Relaxed structures from a DFT study of an O vacancy holding one H in amorphous InGaZnO4 (cooled at 270 K/ps)

They can include metastable forms and reference structures, such as a clean host or a free molecule. Learned potentials proposed many of the starting structures, and made any amorphous part.

A periodic cell (Ga24HIn24O95Zn24, charge +1), relaxed in r2SCAN:
168
Lattice="12.8965 0 0 0 12.8965 0 0 0 12.8965" pbc="T T T"
In 6.27 8.223 0.036
In 8.583 0.471 0.065
O 2.516 9.122 0.106
O 0.469 0.528 0.188
In 12.87 2.568 0.234
O 0.623 4.643 0.152
O 6.218 2.423 0.278
Zn 5.466 4.445 0.39
Ga 3.127 7.445 0.624
In 3.358 11.047 0.618
O 6.874 5.827 0.685
O 10.438 9.471 0.79
Zn 8.585 10.014 0.866
O 5.191 10.142 0.852
O 9.931 6.072 1.129
Ga 0.164 11.9 1.1
In 11.916 5.427 1.226
O 4.786 7.517 1.327
O 8.893 2.042 1.377
Zn 3.394 1.854 1.505
In 2.197 4.657 1.624
In 6.244 11.784 1.593
O 8.459 11.831 1.641
O 4.322 12.895 1.559
O 11.574 3.392 1.673
O 4.157 3.917 1.668
O 7.362 8.822 1.735
O 1.527 2.593 1.79
O 1.894 6.702 1.82
O 1.75 11.421 1.842
In 7.011 2.465 2.151
O 0.066 8.951 2.279
Ga 11.263 9.653 2.42
Ga 10.239 2.557 2.501
Zn 6.624 5.947 2.547
O 11.82 11.48 2.538
Zn 4.981 9.044 2.62
O 6.73 0.577 2.946
Zn 10.072 6.79 3.046
O 11.937 6.123 3.234
Zn 0.672 7.3 3.196
Zn 1.46 10.091 3.176
O 10.494 0.862 3.338
O 3.199 9.255 3.416
O 6.702 3.94 3.483
Zn 7.984 8.458 3.47
O 3.549 1.988 3.61
O 8.252 6.48 3.56
O 10.07 8.815 3.563
O 5.503 11.142 3.554
In 8.563 12.628 3.645
O 5.097 6.013 3.669
O 2.216 4.475 3.787
In 4.699 0.207 3.879
In 1.383 2.366 3.897
In 4.525 3.981 3.851
Ga 11.946 12.721 3.94
O 9.624 3.433 3.994
O 0.816 0.239 4.078
O 6.154 8.602 4.435
O 8.203 10.643 4.387
O 12.329 2.886 4.673
Zn 11.703 4.781 4.678
In 8.235 4.811 4.923
O 1.371 7.66 5.041
Ga 6.419 10.392 4.961
Ga 3.052 8.694 5.103
O 0.873 10.422 5.123
Ga 5.633 6.921 5.156
O 5.511 1.61 5.314
O 8.51 0.884 5.395
In 10.336 1.936 5.413
Ga 1.59 12.15 5.483
O 3.398 12.454 5.453
In 2.335 5.547 5.556
In 9.688 9.735 5.611
O 10.172 5.513 5.719
O 3.88 7.12 5.736
O 11.304 12.809 5.662
O 11.497 8.58 5.916
Zn 3.74 2.085 5.964
O 3.997 4.12 5.97
O 1.694 2.256 6.054
O 6.901 6.061 6.111
Ga 0.401 8.89 6.141
Ga 7.083 1.748 6.223
O 0.276 5.009 6.18
O 8.896 8.007 6.458
Ga 0.082 3.153 6.555
O 7.839 3.428 6.564
Ga 10.524 7.117 6.621
O 6.121 11.082 6.579
O 3.321 9.576 6.671
Zn 4.204 11.318 6.902
O 11.132 2.924 7.034
O 9.306 11.121 7.067
O 1.166 12.549 7.224
Zn 3.947 7.814 7.567
In 11.05 12.031 7.557
Zn 6.805 4.709 7.667
O 2.477 5.596 7.662
Ga 7.667 7.352 7.704
Zn 7.514 11.801 7.698
O 6.764 0.881 7.815
O 5.893 7.955 7.797
Zn 1.921 1.34 7.938
Ga 3.767 4.208 7.938
O 0.705 8.231 7.867
O 3.784 2.193 8.006
In 10.056 4.521 7.985
In 0.471 6.11 8.048
O 11.282 6.296 8.087
O 8.378 5.716 8.33
H 10.421 8.695 8.316
O 0.59 2.833 8.453
O 5.242 5.009 8.628
O 12.31 10.767 8.588
O 4.171 12.405 8.612
Ga 5.188 1.071 8.724
Ga 1.017 11.596 8.808
O 10.65 0.481 9.072
O 7.781 8.562 9.242
In 11.832 8.787 9.313
O 3.725 7.759 9.448
O 2.294 10.488 9.453
Ga 5.843 8.546 9.576
Zn 2.031 8.571 9.612
O 7.937 11.85 9.567
O 0.931 0.3 9.743
O 10.595 3.461 9.674
O 3.079 4.127 9.832
In 12.061 1.839 9.863
Ga 1.299 3.829 9.921
O 0.429 5.401 10.001
Ga 3.873 11.229 10.011
Ga 9.193 0.102 10.137
O 5.382 10.239 10.19
O 5.469 1.675 10.437
In 4.38 5.98 10.479
O 0.474 8.319 10.677
Ga 8.725 8.622 10.75
O 8.499 1.623 11.037
Zn 4.082 2.99 10.999
O 10.498 9.151 10.974
Zn 6.895 11.175 11.039
O 0.873 2.535 11.14
O 5.833 7.441 11.075
Ga 9.777 3.038 11.245
Zn 6.887 2.961 11.325
O 5.393 4.375 11.407
In 1.896 0.633 11.556
O 3.428 12.04 11.63
Zn 0.908 6.198 11.681
O 9.78 12.233 11.744
O 8.948 7.104 11.762
O 11.193 2.086 11.885
O 8.5 4.121 11.899
O 7.727 9.646 11.984
Zn 10.845 10.737 12.033
O 2.874 6.291 12.073
Zn 5.141 0.835 12.345
O 3.398 1.827 12.389
O 6.662 12.508 12.491
Zn 10.547 7.752 12.634
O 12.68 10.805 12.575
Ga 8.528 5.682 12.817
In 0.494 8.902 12.788
O 12.35 7.098 12.86

A periodic cell (Ga24HIn24O95Zn24, charge +1), relaxed in HSE06:
168
Lattice="12.8965 0 0 0 12.8965 0 0 0 12.8965" pbc="T T T"
In 8.53 0.486 0.057
Ga 8.504 5.558 0.07
O 0.482 0.503 0.174
O 6.263 2.358 0.226
In 0 2.551 0.243
O 0.654 4.634 0.164
O 2.547 9.096 0.177
Zn 5.39 4.287 0.365
Ga 3.206 7.412 0.617
In 3.312 11.078 0.613
O 10.371 9.472 0.886
O 5.159 10.225 0.862
Zn 8.536 10.052 0.951
O 7.065 5.035 1.073
Ga 0.133 11.884 1.103
In 11.933 5.409 1.209
O 9.96 6.008 1.189
O 4.941 7.475 1.24
O 8.91 2.089 1.3
Zn 3.384 1.83 1.51
O 4.247 -0.001 1.601
In 6.185 11.929 1.579
O 8.384 11.88 1.643
O 11.598 3.37 1.665
O 4.112 3.849 1.686
In 2.174 4.623 1.674
O 1.524 2.56 1.813
O 2.02 6.675 1.831
O 7.254 8.845 1.751
O 1.719 11.406 1.833
In 7.08 2.686 2.083
Zn 6.41 6.315 2.321
O 0.08 8.948 2.289
Ga 10.243 2.543 2.465
Ga 11.274 9.631 2.474
Zn 5.062 9.131 2.626
O 11.813 11.47 2.568
O 6.709 0.72 2.879
O 12.069 6.109 3.157
Zn 0.745 7.293 3.157
Zn 1.495 10.078 3.179
O 10.458 0.854 3.321
Zn 10.069 6.655 3.252
O 8.097 6.506 3.432
Zn 8.034 8.472 3.444
O 3.252 9.238 3.396
O 5.57 11.208 3.548
O 5.083 5.994 3.645
O 10.08 8.793 3.623
In 8.477 12.697 3.629
O 3.534 1.991 3.697
O 6.607 3.672 3.759
O 2.208 4.459 3.81
In 4.716 0.24 3.914
In 1.377 2.339 3.919
O 9.53 3.39 3.924
In 4.521 3.976 3.855
Ga 11.913 12.738 3.95
O 0.788 0.229 4.092
O 6.167 8.632 4.428
O 8.244 10.689 4.39
Zn 11.82 4.796 4.608
O 12.312 2.875 4.651
In 8.129 4.814 4.785
O 1.411 7.659 5.031
Ga 6.466 10.417 4.95
Ga 5.662 6.92 5.1
Ga 3.089 8.679 5.085
O 0.9 10.393 5.127
O 10.178 5.775 5.171
O 8.492 0.887 5.406
In 10.285 1.973 5.371
O 3.375 12.396 5.42
O 5.467 1.452 5.47
Ga 1.577 12.13 5.481
In 2.359 5.546 5.563
In 9.694 9.749 5.63
O 3.918 7.11 5.731
O 11.302 12.878 5.68
Zn 3.715 2.11 5.965
O 3.999 4.12 5.982
O 11.508 8.614 5.953
O 1.647 2.254 6.072
O 0.292 5.002 6.132
O 6.924 6.082 6.073
Ga 0.419 8.863 6.134
Ga 7.084 1.798 6.213
Ga 10.528 7.073 6.448
Ga 0.038 3.168 6.542
O 7.866 3.472 6.541
O 8.933 8.026 6.506
O 3.376 9.575 6.638
O 6.169 11.093 6.57
O 11.057 3.028 6.949
Zn 4.246 11.336 6.868
O 9.368 11.132 7.077
O 1.126 12.527 7.22
Zn 4.035 7.872 7.531
Zn 6.765 4.752 7.601
In 11.097 12.056 7.551
O 2.416 5.549 7.655
Ga 7.726 7.371 7.748
Zn 7.565 11.889 7.651
O 6.817 0.953 7.839
O 11.223 6.112 7.832
O 5.967 7.987 7.816
Zn 1.878 1.347 7.926
Ga 3.737 4.211 7.944
O 0.708 8.196 7.862
O 3.753 2.195 8.021
In 0.412 6.096 8.007
In 9.965 4.44 8.073
O 8.359 5.698 8.327
O 0.531 2.837 8.448
H 10.507 8.449 8.449
O 5.219 5.01 8.621
O 4.239 12.395 8.612
Ga 5.204 1.094 8.683
O 12.297 10.782 8.653
Ga 1.023 11.594 8.816
O 10.703 0.469 9.093
O 7.816 8.488 9.342
O 3.753 7.759 9.403
In 11.856 8.828 9.416
O 2.322 10.49 9.409
O 7.992 11.885 9.528
Ga 5.862 8.546 9.586
Zn 2.046 8.566 9.552
O 0.969 0.307 9.736
O 10.617 3.406 9.69
O 3.043 4.149 9.832
In 12.088 1.815 9.901
Ga 1.264 3.848 9.897
O 0.392 5.423 9.975
Ga 3.887 11.231 9.998
Ga 9.248 0.097 10.16
O 5.389 10.229 10.232
O 5.487 1.729 10.387
In 4.372 6.003 10.465
O 0.529 8.353 10.702
Zn 4.084 3.01 10.946
Ga 8.701 8.549 10.879
O 8.53 1.615 11.044
Zn 6.931 11.234 10.965
O 0.879 2.546 11.132
O 5.791 7.49 11.113
O 10.476 9.032 11.089
Zn 6.917 3.012 11.296
Ga 9.802 3.013 11.271
O 5.382 4.415 11.4
In 1.909 0.645 11.552
O 3.386 12.014 11.616
O 8.55 4.201 11.75
Zn 0.907 6.203 11.671
O 9.774 12.226 11.784
O 11.227 2.081 11.899
O 2.882 6.337 12.031
O 7.754 9.759 11.992
O 8.662 7.188 12.131
Zn 10.777 10.678 12.101
Zn 5.17 0.884 12.253
O 3.415 1.827 12.354
O 6.63 12.509 12.454
O 12.628 10.749 12.623
Zn 10.454 7.706 12.828
In 6.189 8.547 12.821
In 0.521 8.88 12.817
O 12.331 7.104 12.858

A periodic cell (Ga24HIn24O95Zn24, charge +1), relaxed in r2SCAN:
168
Lattice="12.8965 0 0 0 12.8965 0 0 0 12.8965" pbc="T T T"
O 0.55 0.502 0.035
In 6.285 8.16 0.019
In 8.652 0.329 0.143
O 0.616 4.588 0.171
In -0.001 2.51 0.27
O 6.228 2.404 0.359
Zn 5.454 4.374 0.431
Ga 3.15 7.383 0.491
In 3.379 11.014 0.537
O 10.449 9.352 0.576
O 6.833 5.851 0.653
Zn 8.606 9.947 0.798
O 5.177 10.088 0.829
Ga 0.158 11.838 0.787
In 11.865 5.323 1.246
O 9.904 6.034 1.152
O 4.763 7.471 1.286
Zn 3.345 1.833 1.519
O 9.024 1.884 1.46
O 4.327 12.852 1.534
O 1.683 11.327 1.646
In 6.266 11.696 1.622
O 4.102 3.898 1.692
In 2.141 4.63 1.706
O 1.895 6.72 1.695
O 7.345 8.825 1.714
O 8.485 11.709 1.679
O 1.471 2.527 1.836
O 11.582 3.288 1.753
O 11.622 11.497 1.971
In 7.161 2.42 2.184
O 0.047 9.011 2.181
Ga 11.196 9.631 2.252
H 11.127 12.267 2.362
Zn 6.517 5.981 2.521
Zn 4.961 8.996 2.597
Ga 10.362 2.353 2.681
O 6.766 0.523 2.945
Zn 0.722 7.34 3.107
Zn 1.445 10.158 3.119
O 12.041 6.145 3.161
Zn 10.106 6.761 3.229
O 3.157 9.232 3.324
O 10.563 0.575 3.371
O 6.699 3.955 3.4
O 8.171 6.519 3.473
Zn 8.005 8.513 3.477
O 10.097 8.808 3.452
O 3.431 1.919 3.597
O 5.457 11.124 3.564
O 5.036 5.941 3.721
In 8.577 12.562 3.705
In 4.697 0.208 3.818
O 2.124 4.437 3.813
In 1.231 2.263 3.934
In 4.544 3.861 3.866
O 9.505 3.297 4.01
O 0.558 0.117 4.247
O 6.077 8.582 4.397
O 8.149 10.563 4.37
O 12.249 2.985 4.738
Zn 11.867 4.899 4.689
Ga 11.668 12.552 4.696
In 8.223 4.865 4.815
O 1.376 7.637 4.969
Ga 3.037 8.73 5.042
Ga 6.385 10.35 4.97
O 1.05 10.345 5.065
O 5.46 1.749 5.169
Ga 5.589 6.917 5.166
O 10.225 5.849 5.271
O 8.464 0.857 5.444
In 2.381 5.544 5.54
In 9.941 10.075 5.457
Ga 1.61 12.108 5.486
O 3.398 12.561 5.455
In 10.03 2.258 5.79
O 3.847 7.164 5.75
Zn 3.641 1.994 5.938
O 11.52 8.691 5.942
O 3.968 4.067 5.953
Ga 6.993 1.765 6.142
O 1.603 2.225 6.074
O 6.947 6.118 6.081
Ga 0.424 8.876 6.054
O 0.317 5.069 6.243
O 11.408 0.693 6.268
O 7.872 3.419 6.43
O 8.938 8.26 6.416
Ga 10.467 7.238 6.452
O 6.117 11.137 6.549
Ga 12.887 3.183 6.59
O 3.357 9.633 6.598
Zn 4.213 11.371 6.874
O 11.032 3.503 7.101
O 9.316 11.197 7.129
O 1.25 12.372 7.263
Zn 6.914 4.744 7.613
Ga 7.68 7.492 7.561
Zn 3.873 7.962 7.579
O 6.689 0.939 7.747
O 2.56 5.603 7.668
O 5.87 7.974 7.73
Zn 7.526 11.855 7.66
In 11.019 12.126 7.686
O 0.727 8.282 7.789
Zn 1.827 1.264 7.902
Ga 3.803 4.155 7.901
O 3.737 2.143 7.978
In 0.582 6.199 8.024
O 11.278 6.74 8.112
O 8.453 5.838 8.225
O 0.504 2.754 8.446
In 10.228 4.861 8.478
O 5.329 4.873 8.605
O 12.259 10.721 8.65
O 4.184 12.384 8.606
Ga 5.16 1.078 8.73
Ga 1.034 11.47 8.865
O 10.598 0.536 9.22
O 7.775 8.563 9.177
In 12.074 8.69 9.256
O 3.835 7.767 9.474
Ga 5.844 8.5 9.543
O 2.322 10.409 9.592
O 7.808 11.933 9.567
O 0.929 0.237 9.725
Ga 1.293 3.798 9.836
O 3.082 4.084 9.793
O 10.668 3.528 9.939
O 0.348 5.343 9.902
In 12.074 1.793 9.979
Ga 3.925 11.222 9.997
Ga 9.126 0.063 10.203
O 5.385 10.174 10.235
In 4.474 5.91 10.411
Zn 2.398 8.593 10.399
O 5.46 1.636 10.459
O 10.514 9.05 10.579
O 0.577 8.133 10.731
Ga 8.735 8.477 10.67
Zn 4.085 2.974 10.998
O 5.926 7.372 11.041
O 0.884 2.547 11.118
Zn 6.916 11.105 11.058
O 8.504 1.564 11.168
Zn 6.882 2.877 11.39
Ga 9.788 2.947 11.44
O 5.409 4.328 11.434
In 1.994 0.666 11.458
Zn 0.861 6.11 11.635
O 9.034 6.94 11.638
O 3.524 12.078 11.606
O 9.735 12.058 11.731
Zn 10.866 10.563 11.787
O 2.871 6.3 11.902
O 7.788 9.531 11.92
O 11.201 1.948 12.001
O 8.484 4.041 12.011
O 12.721 10.68 12.297
Zn 5.164 0.794 12.416
O 3.42 1.841 12.415
O 6.695 12.442 12.534
Zn 10.518 7.564 12.671
O 2.556 9.052 12.676
Ga 8.502 5.642 12.849
In 0.472 8.804 12.844
O 12.332 6.996 12.86

A periodic cell (Ga24HIn24O95Zn24, charge +1), relaxed in HSE06:
168
Lattice="12.8965 0 0 0 12.8965 0 0 0 12.8965" pbc="T T T"
O 0.542 0.505 0.045
In 6.284 8.159 0.017
In 8.626 0.329 0.15
O 0.607 4.579 0.191
In 12.893 2.51 0.272
O 6.224 2.421 0.356
Zn 5.444 4.383 0.426
Ga 3.137 7.383 0.481
In 3.379 11.013 0.537
O 10.436 9.354 0.59
O 6.844 5.831 0.652
Zn 8.586 9.946 0.812
O 5.174 10.106 0.85
Ga 0.164 11.839 0.802
O 9.907 6.009 1.131
In 11.855 5.306 1.244
O 4.754 7.483 1.252
Zn 3.341 1.837 1.522
O 8.996 1.876 1.467
O 4.319 12.864 1.549
O 1.693 11.331 1.645
In 6.241 11.724 1.631
O 11.562 3.272 1.735
O 4.083 3.906 1.684
In 2.127 4.622 1.721
O 1.908 6.7 1.696
O 7.346 8.785 1.707
O 8.449 11.713 1.679
O 1.462 2.527 1.855
O 11.63 11.494 1.987
In 7.137 2.417 2.18
O 0.048 9.008 2.181
Ga 11.202 9.629 2.254
H 11.13 12.258 2.373
Zn 6.565 5.965 2.523
Zn 4.962 8.981 2.59
Ga 10.344 2.346 2.671
O 6.764 0.536 2.945
O 12.045 6.12 3.15
Zn 0.722 7.327 3.095
Zn 1.459 10.147 3.113
Zn 10.126 6.758 3.257
O 3.168 9.227 3.337
O 10.549 0.57 3.367
O 6.687 3.937 3.405
O 10.099 8.803 3.444
O 8.196 6.496 3.485
Zn 8.01 8.499 3.474
O 3.447 1.939 3.614
O 5.475 11.151 3.576
O 5.062 5.956 3.699
In 8.565 12.569 3.699
In 4.695 0.215 3.835
In 4.522 3.903 3.845
O 2.152 4.45 3.821
In 1.243 2.249 3.946
O 9.528 3.303 4.017
O 0.549 0.115 4.267
O 6.093 8.589 4.393
O 8.165 10.58 4.374
O 12.276 2.979 4.738
Zn 11.86 4.89 4.699
Ga 11.658 12.539 4.694
In 8.223 4.852 4.826
O 1.376 7.634 4.969
Ga 3.032 8.722 5.048
Ga 6.402 10.357 4.963
O 1.052 10.335 5.068
O 5.467 1.696 5.202
Ga 5.597 6.922 5.15
O 10.227 5.854 5.278
O 8.472 0.871 5.429
O 3.391 12.53 5.434
In 9.957 10.094 5.451
Ga 1.607 12.096 5.489
In 2.384 5.543 5.551
O 3.855 7.159 5.742
In 10.047 2.241 5.772
Zn 3.662 2.03 5.931
O 3.987 4.083 5.946
O 11.514 8.69 5.93
Ga 0.414 8.868 6.046
O 1.615 2.239 6.075
O 6.948 6.124 6.068
Ga 7.004 1.757 6.154
O 0.318 5.069 6.246
O 11.391 0.668 6.269
O 7.854 3.423 6.425
O 8.943 8.267 6.429
Ga 10.465 7.245 6.455
Ga -0.001 3.189 6.584
O 3.36 9.627 6.595
O 6.128 11.114 6.553
Zn 4.224 11.373 6.863
O 11.03 3.5 7.071
O 9.329 11.193 7.127
O 1.271 12.375 7.266
Zn 6.9 4.764 7.603
Ga 7.692 7.499 7.571
Zn 3.907 7.977 7.571
O 2.538 5.581 7.66
O 5.888 7.973 7.748
Zn 7.531 11.836 7.676
In 11.008 12.124 7.701
O 6.703 0.938 7.761
O 0.693 8.267 7.782
Zn 1.835 1.271 7.892
Ga 3.801 4.159 7.904
O 3.75 2.149 7.974
In 0.57 6.193 8.022
O 11.272 6.722 8.103
O 8.456 5.836 8.213
O 0.497 2.751 8.442
In 10.22 4.85 8.441
O 5.317 4.884 8.608
O 12.27 10.727 8.633
O 4.202 12.383 8.612
Ga 5.168 1.079 8.727
Ga 1.039 11.482 8.863
O 10.622 0.515 9.248
O 7.778 8.55 9.195
In 12.077 8.707 9.257
O 3.834 7.761 9.467
Ga 5.851 8.502 9.556
O 2.321 10.416 9.587
O 7.837 11.924 9.582
O 0.94 0.241 9.731
Ga 1.291 3.793 9.83
O 3.074 4.079 9.786
O 10.646 3.514 9.892
O 0.358 5.341 9.894
In 12.077 1.803 9.976
Ga 3.92 11.226 9.998
Ga 9.141 0.061 10.226
O 5.379 10.177 10.234
In 4.467 5.918 10.407
Zn 2.389 8.589 10.378
O 5.46 1.648 10.452
O 10.514 9.078 10.557
O 0.564 8.149 10.727
Ga 8.747 8.489 10.679
Zn 4.081 2.979 10.996
O 0.882 2.546 11.114
O 5.908 7.379 11.051
Zn 6.914 11.106 11.061
O 8.51 1.559 11.177
Zn 6.878 2.895 11.384
Ga 9.784 2.948 11.405
O 5.387 4.344 11.431
In 1.978 0.662 11.469
Zn 0.85 6.108 11.635
O 9.04 6.958 11.649
O 3.494 12.064 11.61
Zn 10.855 10.564 11.804
O 9.738 12.074 11.764
O 2.856 6.324 11.88
O 7.784 9.531 11.924
O 11.215 1.991 11.976
O 8.489 4.054 11.963
O 12.709 10.678 12.326
Zn 5.162 0.813 12.407
O 3.409 1.832 12.405
O 6.681 12.45 12.541
Zn 10.512 7.556 12.715
O 2.537 9.055 12.698
Ga 8.503 5.638 12.826
In 0.466 8.806 12.835
O 12.339 6.999 12.87
